Relaxed structures: Pt2SnBi

Films of Pt2SnBi were cut with (001) or (100) faces. Each has the bulk's composition, and bare surfaces. Indices refer to the conventional cell of the ordered crystal (Pmmn). On the hexagonal axes of the simpler crystal in which Sn and Bi aren't told apart, (001) is of the type {10-10} and (100) is of the type {11-20}. The in-plane lattice was held at the bulk's, and all atoms relaxed.

Pt2SnBi (Pmmn), relaxed in PBEsol (VASP):
{"group": "Pmmn", "origin": 2, "cell": {"a": 4.203, "b": 5.487, "c": 7.401}, "sites": [["Bi", "2b", 0.25, 0.75, 0.4171], ["Pt", "4e", 0.25, 0.5024, 0.7664], ["Sn", "2a", 0.25, 0.25, 0.0812]]}

The (001) surface of Pt2SnBi (Pmmn), 14.8 Å film, relaxed in r2SCAN (VASP):
16
Lattice="4.2145 0 0 0 5.5355 0 0 0 26.5774" pbc="T T F"
Bi 0 2.768 6.618
Pt 2.107 1.37 7.904
Pt 2.107 4.166 7.904
Sn 0 0 8.908
Sn 2.107 2.768 10.197
Pt 0 1.389 11.289
Pt 0 4.147 11.289
Bi 2.107 0 12.691
Bi 0 2.768 13.886
Pt 2.107 1.379 15.288
Pt 2.107 4.157 15.288
Sn 0 0 16.38
Sn 2.107 2.768 17.669
Pt 0 1.398 18.673
Pt 0 4.137 18.673
Bi 2.107 0 19.96

The (001) surface of Pt2SnBi (Pmmn), 14.8 Å film, relaxed in PBEsol (VASP):
16
Lattice="4.2032 0 0 0 5.487 0 0 0 26.5774" pbc="T T F"
Bi 0 2.743 6.667
Pt 2.102 1.356 7.933
Pt 2.102 4.131 7.933
Sn 0 0 8.939
Sn 2.102 2.743 10.222
Pt 0 1.375 11.311
Pt 0 4.111 11.311
Bi 2.102 0 12.7
Bi 0 2.743 13.878
Pt 2.102 1.368 15.266
Pt 2.102 4.119 15.266
Sn 0 0 16.355
Sn 2.102 2.743 17.639
Pt 0 1.387 18.644
Pt 0 4.1 18.644
Bi 2.102 0 19.91

The (100) surface of Pt2SnBi (Pmmn), 8.4 Å film, relaxed in r2SCAN (VASP):
16
Lattice="5.5355 0 0 0 7.4502 0 0 0 19.3045" pbc="T T F"
Bi 0 4.159 6.393
Sn 2.768 6.96 6.466
Pt 1.359 1.75 6.806
Pt 4.176 1.75 6.806
Pt 1.376 5.676 8.437
Pt 4.159 5.676 8.437
Bi 2.768 3.166 8.63
Sn 0 0.573 8.777
Sn 2.768 6.877 10.527
Bi 0 4.284 10.675
Pt 1.392 1.774 10.868
Pt 4.144 1.774 10.868
Pt 1.409 5.7 12.499
Pt 4.127 5.7 12.499
Sn 0 0.49 12.838
Bi 2.768 3.291 12.912

The (100) surface of Pt2SnBi (Pmmn), 8.4 Å film, relaxed in PBEsol (VASP):
16
Lattice="5.487 0 0 0 7.4014 0 0 0 19.3045" pbc="T T F"
Bi 0 4.142 6.41
Sn 2.743 6.895 6.484
Pt 1.349 1.737 6.786
Pt 4.138 1.737 6.786
Pt 1.364 5.628 8.455
Pt 4.123 5.628 8.455
Bi 2.743 3.129 8.639
Sn 0 0.576 8.768
Sn 2.743 6.825 10.536
Bi 0 4.272 10.666
Pt 1.379 1.774 10.85
Pt 4.108 1.774 10.85
Pt 1.394 5.665 12.518
Pt 4.093 5.665 12.518
Sn 0 0.507 12.821
Bi 2.743 3.259 12.895
